Relaxed point defects in Pb3Ta4O13 (R3m)

Each is one defect in a periodic cell, named by the atoms that it adds and removes. Nearby atoms may have rearranged, and its site needn't be the most stable one. Unless it was free, the lattice is the bulk crystal's, which may come from another functional.

Pt in place of one Ta atom (O52Pb12PtTa15, charge -1), relaxed in r2SCAN:
80
Lattice="0 8.6437 6.1064 7.4856 -4.3218 6.1064 7.4856 4.3218 -6.1064" pbc="T T T"
Pt 7.484 4.323 -6.086
O 6.107 3.526 -2.598
O 8.861 3.526 -2.58
O 7.484 5.911 -2.598
O 7.487 1.656 -1.082
O 5.17 5.657 -1.091
O 9.795 5.653 -1.083
Pb 5.641 3.256 -0.179
Pb 9.332 3.253 -0.192
Pb 7.484 6.449 -0.178
Ta 7.482 0.005 0.009
Ta 3.742 6.483 0.007
Ta 11.221 6.482 0.008
O 7.489 4.317 0.334
O 1.442 0.828 1.13
O 13.537 0.828 1.139
O 7.49 11.304 1.131
O 6.1 0.819 1.175
O 8.872 0.816 1.18
O 3.765 4.878 1.183
O 11.216 4.878 1.183
O 5.148 7.267 1.179
O 9.828 7.274 1.175
O 3.737 0.574 2.693
O 11.225 0.573 2.694
O 2.367 2.952 2.725
O 5.114 2.953 2.719
O 12.6 2.954 2.694
O 7.484 7.058 2.718
O 6.112 9.437 2.725
O 8.856 9.44 2.694
O 9.856 2.952 2.75
Ta 1.866 1.08 3.006
Ta 5.606 1.081 3.044
Ta 9.355 1.083 3.045
Ta 13.093 1.082 3.007
Ta 3.746 4.316 3.044
Ta 11.225 4.32 3.045
Ta 5.62 7.561 3.044
Ta 9.351 7.567 3.044
Ta 7.482 10.807 3.005
O 6.103 -0.797 3.515
O 8.865 -0.798 3.537
O 7.482 1.588 3.524
O 2.362 5.685 3.514
O 5.121 5.686 3.544
O 9.849 5.689 3.523
O 12.609 5.684 3.537
O 3.742 8.074 3.514
O 11.227 8.075 3.516
O 5.168 1.346 5.026
O 9.795 1.34 5.038
O 3.754 3.812 5.037
O 11.222 3.812 5.038
O 6.061 7.806 5.037
O 8.902 7.814 5.026
O 7.487 -2.601 5.073
O 1.479 7.788 5.056
O 13.482 7.78 5.074
Pb 5.671 -1.138 5.966
Pb 9.304 -1.135 5.957
Pb 7.479 2.097 5.972
Pb 5.556 5.435 5.96
Pb 9.406 5.434 5.971
Pb 1.849 5.481 5.962
Pb 13.12 5.473 5.955
Pb 3.662 8.623 5.962
Pb 11.307 8.621 5.966
O 7.487 -0.024 6.484
O 3.721 6.494 6.482
O 11.248 6.49 6.483
O 5.14 2.959 7.29
O 9.836 2.966 7.284
O 7.493 7.039 7.293
O 7.484 2.735 8.821
O 8.857 5.115 8.821
O 6.114 5.112 8.856
Ta 5.622 3.243 9.163
Ta 9.349 3.244 9.163
Ta 7.487 6.473 9.164

Pt in place of one Ta atom (O52Pb12PtTa15, charge +3, atomic moments summing to 1.8 μB), loosely relaxed in r2SCAN:
80
Lattice="0 8.6437 6.1064 7.4856 -4.3218 6.1064 7.4856 4.3218 -6.1064" pbc="T T T"
Pt 7.473 4.328 -6.064
O 6.11 3.528 -2.635
O 8.864 3.524 -2.609
O 7.484 5.906 -2.633
O 7.482 1.665 -1.088
O 5.17 5.658 -1.088
O 9.787 5.65 -1.088
Pb 5.645 3.231 -0.162
Pb 9.344 3.247 -0.175
Pb 7.504 6.453 -0.154
O 7.494 4.311 0.319
O 1.419 0.816 1.108
O 13.535 0.834 1.095
O 7.477 11.327 1.108
O 6.08 0.813 1.156
O 8.89 0.812 1.157
O 3.739 4.883 1.18
O 11.238 4.863 1.161
O 5.135 7.295 1.173
O 9.822 7.288 1.156
O 3.735 0.573 2.68
O 11.23 0.573 2.7
O 5.108 2.949 2.727
O 9.862 2.95 2.74
O 2.364 2.952 2.703
O 12.607 2.951 2.698
O 7.486 7.063 2.727
O 6.11 9.44 2.697
O 8.854 9.44 2.68
Ta 1.888 1.09 3.046
Ta 5.603 1.086 3.028
Ta 9.367 1.077 3.031
Ta 3.736 4.315 3.032
Ta 11.235 4.309 3.031
Ta 5.616 7.57 3.03
Ta 9.347 7.565 3.029
Ta 7.486 10.783 3.046
Ta 13.076 1.092 3.068
O 7.478 1.581 3.514
O 5.114 5.69 3.526
O 9.857 5.693 3.513
O 6.101 -0.808 3.572
O 8.85 -0.799 3.573
O 2.357 5.696 3.574
O 12.607 5.697 3.581
O 3.731 8.073 3.575
O 11.234 8.076 3.565
O 5.164 1.318 5.031
O 9.787 1.345 5.036
O 3.744 3.815 5.044
O 11.22 3.822 5.039
O 6.052 7.816 5.042
O 8.92 7.827 5.031
O 7.475 -2.645 5.122
O 1.434 7.816 5.12
O 13.514 7.813 5.121
Pb 5.707 -1.101 5.935
Pb 7.491 2.125 5.89
Pb 5.593 5.414 5.883
Pb 9.384 5.407 5.887
Pb 11.28 8.583 5.932
Pb 9.308 -1.105 5.959
Pb 1.902 5.458 5.971
Pb 13.078 5.476 5.963
Pb 3.702 8.587 5.972
Ta 3.748 2.158 6.104
Ta 11.218 2.166 6.109
Ta 7.489 8.639 6.105
O 7.48 -0.002 6.467
O 3.753 6.477 6.476
O 11.215 6.482 6.468
O 5.148 2.97 7.282
O 9.823 2.976 7.292
O 7.483 7.029 7.287
O 7.483 2.743 8.902
O 6.121 5.109 8.924
O 8.854 5.114 8.9
Ta 5.615 3.236 9.12
Ta 9.359 3.238 9.139
Ta 7.493 6.483 9.124

Pt in place of one Ta atom (O52Pb12PtTa15, charge -3), loosely relaxed in r2SCAN:
80
Lattice="0 8.6437 6.1064 7.4856 -4.3218 6.1064 7.4856 4.3218 -6.1064" pbc="T T T"
O 6.115 3.516 -2.64
O 8.849 3.518 -2.627
O 7.483 5.921 -2.587
O 5.178 5.645 -1.085
O 9.787 5.65 -1.08
O 7.485 1.655 -1.02
Pb 5.643 3.226 -0.217
Pb 9.33 3.217 -0.22
Pb 7.485 6.433 -0.219
Ta 3.754 6.484 0.008
Ta 11.212 6.484 0.011
Pt 7.487 12.913 0.001
O 7.49 4.297 0.307
O 1.448 0.83 1.119
O 13.536 0.829 1.127
O 6.091 0.843 1.155
O 8.881 0.852 1.153
O 3.759 4.874 1.172
O 11.216 4.878 1.175
O 5.146 7.258 1.201
O 9.829 7.264 1.2
O 7.484 10.759 1.193
O 3.729 0.598 2.684
O 11.234 0.599 2.677
O 2.352 2.956 2.718
O 5.111 2.974 2.683
O 9.857 2.975 2.696
O 12.616 2.959 2.695
O 7.485 7.039 2.737
O 6.044 9.388 2.933
O 8.93 9.395 2.917
Ta 1.851 1.061 2.96
Ta 5.604 1.099 3.022
Ta 9.354 1.1 3.022
Ta 13.107 1.067 2.958
Ta 3.721 4.306 3.036
Ta 11.242 4.311 3.04
Ta 7.479 10.739 3.027
Ta 7.483 -2.138 3.129
Ta 5.615 7.529 3.079
Ta 9.356 7.542 3.078
Ta 13.12 7.563 3.082
O 6.033 -0.759 3.411
O 8.94 -0.757 3.426
O 7.482 1.603 3.516
O 2.345 5.659 3.473
O 12.626 5.657 3.484
O 3.734 8.035 3.531
O 11.239 8.035 3.532
O 5.111 5.655 3.581
O 9.856 5.657 3.574
O 7.483 -2.181 5.023
O 5.172 1.364 5.02
O 9.791 1.364 5.026
O 3.749 3.796 5.025
O 11.229 3.793 5.024
O 1.496 7.678 5.057
O 6.06 7.732 5.087
O 8.91 7.741 5.08
O 13.472 7.68 5.063
Pb 1.813 5.447 5.93
Pb 13.148 5.444 5.939
Pb 5.701 -1.065 5.97
Pb 9.273 -1.068 5.957
Pb 7.477 2.192 5.983
Pb 5.537 5.442 5.997
Pb 9.422 5.46 6.001
Pb 3.598 8.601 5.969
Pb 11.368 8.599 5.976
Ta 7.482 8.617 6.141
O 3.687 6.477 6.525
O 11.28 6.479 6.532
O 7.49 0.108 6.56
O 5.128 2.974 7.288
O 9.849 2.975 7.287
O 7.502 7.05 7.307
O 7.486 2.73 8.765
O 6.124 5.112 8.918
O 8.851 5.115 8.913
Ta 9.338 3.246 9.182

Pt in place of one Ta atom (O52Pb12PtTa15, charge -2, atomic moments summing to 0.9 μB), loosely relaxed in r2SCAN:
80
Lattice="0 8.6437 6.1064 7.4856 -4.3218 6.1064 7.4856 4.3218 -6.1064" pbc="T T T"
O 6.109 3.517 -2.607
O 8.856 3.518 -2.594
O 7.484 5.909 -2.589
O 5.175 5.651 -1.084
O 9.791 5.652 -1.077
O 7.487 1.65 -1.042
Pb 5.645 3.224 -0.181
Pb 9.329 3.217 -0.191
Pb 7.484 6.431 -0.19
Ta 3.748 6.478 0.009
Ta 11.217 6.477 0.011
Pt 7.485 12.943 0.011
O 7.491 4.297 0.333
O 1.46 0.825 1.135
O 13.528 0.821 1.143
O 6.095 0.824 1.17
O 8.879 0.829 1.17
O 3.757 4.872 1.18
O 11.223 4.874 1.182
O 5.146 7.256 1.191
O 9.828 7.26 1.189
O 7.483 11.078 1.159
O 3.737 0.578 2.702
O 11.227 0.579 2.697
O 2.36 2.95 2.727
O 5.111 2.961 2.699
O 9.857 2.961 2.719
O 12.608 2.952 2.698
O 7.484 7.037 2.728
O 6.089 9.406 2.809
O 8.883 9.411 2.784
Ta 1.862 1.067 2.993
Ta 5.607 1.089 3.041
Ta 9.352 1.091 3.039
Ta 13.095 1.071 2.993
Ta 3.732 4.309 3.042
Ta 11.233 4.312 3.044
Ta 7.48 10.783 3.014
Ta 7.484 -2.167 3.105
Ta 5.62 7.543 3.059
Ta 9.35 7.555 3.058
Ta 13.112 7.559 3.069
O 6.08 -0.775 3.477
O 8.893 -0.774 3.492
O 7.483 1.602 3.52
O 2.351 5.669 3.504
O 9.855 5.669 3.549
O 12.619 5.667 3.516
O 3.74 8.055 3.52
O 11.229 8.056 3.52
O 5.114 5.667 3.563
O 5.173 1.356 5.026
O 9.792 1.353 5.033
O 3.752 3.803 5.035
O 11.225 3.8 5.034
O 7.487 -2.415 5.05
O 1.492 7.73 5.056
O 13.467 7.725 5.065
O 6.061 7.769 5.059
O 8.907 7.776 5.051
Pb 9.291 -1.114 5.949
Pb 5.688 -1.116 5.967
Pb 7.48 2.146 5.992
Pb 5.549 5.432 5.973
Pb 9.405 5.443 5.975
Pb 1.824 5.465 5.953
Pb 13.14 5.459 5.956
Pb 3.63 8.61 5.967
Pb 11.339 8.61 5.97
Ta 7.481 8.622 6.134
O 7.49 0.031 6.515
O 3.703 6.481 6.5
O 11.26 6.48 6.502
O 5.135 2.963 7.29
O 9.842 2.964 7.288
O 7.498 7.041 7.304
O 7.485 2.73 8.792
O 6.117 5.109 8.887
O 8.857 5.111 8.869
Ta 9.346 3.242 9.171

Pt in place of one Ta atom (O52Pb12PtTa15, atomic moments summing to 0.9 μB), loosely relaxed in r2SCAN:
80
Lattice="0 8.6437 6.1064 7.4856 -4.3218 6.1064 7.4856 4.3218 -6.1064" pbc="T T T"
Pt 7.483 4.321 -6.078
O 6.101 3.529 -2.612
O 8.854 3.529 -2.578
O 7.478 5.913 -2.611
O 7.48 1.658 -1.082
O 5.167 5.657 -1.091
O 9.789 5.656 -1.082
Pb 9.329 3.25 -0.173
Pb 5.633 3.252 -0.167
Pb 7.478 6.453 -0.161
Ta 7.481 0.003 0.008
Ta 3.738 6.483 0.004
Ta 11.22 6.483 0.008
O 7.475 4.321 0.337
O 1.429 0.834 1.127
O 13.547 0.822 1.121
O 7.478 11.311 1.129
O 6.088 0.818 1.169
O 8.873 0.814 1.174
O 3.754 4.883 1.185
O 11.218 4.877 1.178
O 5.136 7.27 1.183
O 9.821 7.283 1.17
O 3.731 0.575 2.687
O 11.226 0.576 2.694
O 2.362 2.953 2.729
O 5.105 2.955 2.716
O 9.854 2.952 2.746
O 12.598 2.952 2.695
O 7.477 7.062 2.716
O 6.107 9.438 2.73
O 8.85 9.442 2.687
Ta 1.868 1.081 3.024
Ta 5.602 1.088 3.043
Ta 9.356 1.082 3.041
Ta 13.087 1.086 3.026
Ta 3.736 4.321 3.047
Ta 11.224 4.319 3.042
Ta 5.609 7.565 3.047
Ta 9.342 7.564 3.043
Ta 7.481 10.802 3.023
O 6.098 -0.797 3.523
O 8.855 -0.795 3.543
O 7.477 1.59 3.519
O 2.354 5.694 3.536
O 5.114 5.688 3.546
O 9.844 5.69 3.518
O 12.6 5.69 3.543
O 3.729 8.073 3.537
O 11.222 8.077 3.524
O 5.16 1.343 5.025
O 9.79 1.345 5.036
O 3.746 3.817 5.043
O 11.214 3.812 5.037
O 6.052 7.808 5.043
O 8.901 7.822 5.025
O 7.489 -2.616 5.088
O 1.45 7.806 5.087
O 13.494 7.784 5.088
Pb 5.574 5.424 5.944
Pb 5.669 -1.123 5.952
Pb 9.314 -1.122 5.961
Pb 7.48 2.103 5.951
Pb 9.406 5.431 5.952
Pb 1.865 5.467 5.989
Pb 13.114 5.458 5.957
Pb 3.681 8.613 5.988
Pb 11.292 8.61 5.952
O 7.482 -0.02 6.47
O 3.728 6.488 6.489
O 11.244 6.49 6.471
O 5.138 2.964 7.289
O 9.826 2.971 7.284
O 7.487 7.036 7.292
O 7.481 2.738 8.85
O 8.853 5.115 8.848
O 6.112 5.112 8.871
Ta 9.348 3.243 9.141
Ta 5.611 3.244 9.153
Ta 7.48 6.48 9.155

Pt in place of one Ta atom (O52Pb12PtTa15, charge +2, atomic moments summing to 0.9 μB), loosely relaxed in r2SCAN:
80
Lattice="0 8.6437 6.1064 7.4856 -4.3218 6.1064 7.4856 4.3218 -6.1064" pbc="T T T"
Pt 7.479 4.328 -6.066
O 6.108 3.525 -2.64
O 8.864 3.523 -2.603
O 7.484 5.907 -2.637
O 7.484 1.658 -1.092
O 5.171 5.652 -1.094
O 9.792 5.651 -1.091
Pb 5.647 3.232 -0.151
Pb 9.341 3.242 -0.168
Pb 7.501 6.45 -0.138
O 7.483 4.314 0.337
O 1.43 0.826 1.107
O 13.535 0.826 1.092
O 7.483 11.316 1.105
O 6.089 0.811 1.156
O 8.895 0.806 1.154
O 3.743 4.877 1.175
O 11.239 4.863 1.158
O 5.14 7.28 1.17
O 9.828 7.288 1.155
O 3.738 0.571 2.675
O 11.232 0.571 2.69
O 2.368 2.947 2.708
O 5.111 2.947 2.708
O 9.863 2.948 2.733
O 12.605 2.949 2.69
O 7.486 7.06 2.706
O 6.115 9.435 2.708
O 8.857 9.439 2.675
Ta 1.882 1.081 3.039
Ta 5.605 1.084 3.03
Ta 9.365 1.079 3.029
Ta 3.739 4.316 3.033
Ta 11.231 4.313 3.03
Ta 5.615 7.566 3.032
Ta 9.346 7.563 3.032
Ta 7.489 10.789 3.037
Ta 13.079 1.091 3.062
O 7.481 1.584 3.51
O 5.116 5.686 3.524
O 9.853 5.691 3.51
O 11.234 8.076 3.548
O 6.104 -0.806 3.551
O 8.852 -0.799 3.56
O 2.358 5.692 3.56
O 12.603 5.695 3.558
O 3.733 8.068 3.556
O 5.168 1.325 5.023
O 9.792 1.343 5.03
O 3.748 3.812 5.037
O 11.217 3.811 5.03
O 6.061 7.808 5.034
O 8.92 7.823 5.023
O 7.483 -2.634 5.113
O 1.438 7.812 5.108
O 13.508 7.8 5.115
Pb 5.708 -1.114 5.945
Pb 7.492 2.126 5.906
Pb 5.598 5.411 5.895
Pb 9.392 5.409 5.909
Pb 11.303 8.574 5.945
Pb 9.315 -1.114 5.96
Pb 1.89 5.46 5.982
Pb 13.112 5.451 5.95
Pb 3.703 8.597 5.982
Ta 3.745 2.156 6.102
Ta 11.217 2.165 6.113
Ta 7.49 8.639 6.102
O 7.489 -0.008 6.466
O 3.743 6.477 6.473
O 11.238 6.476 6.463
O 5.148 2.968 7.278
O 9.827 2.97 7.288
O 7.49 7.03 7.284
O 7.484 2.739 8.886
O 6.119 5.109 8.908
O 8.856 5.113 8.885
Ta 5.614 3.236 9.123
Ta 9.358 3.237 9.146
Ta 7.488 6.481 9.126
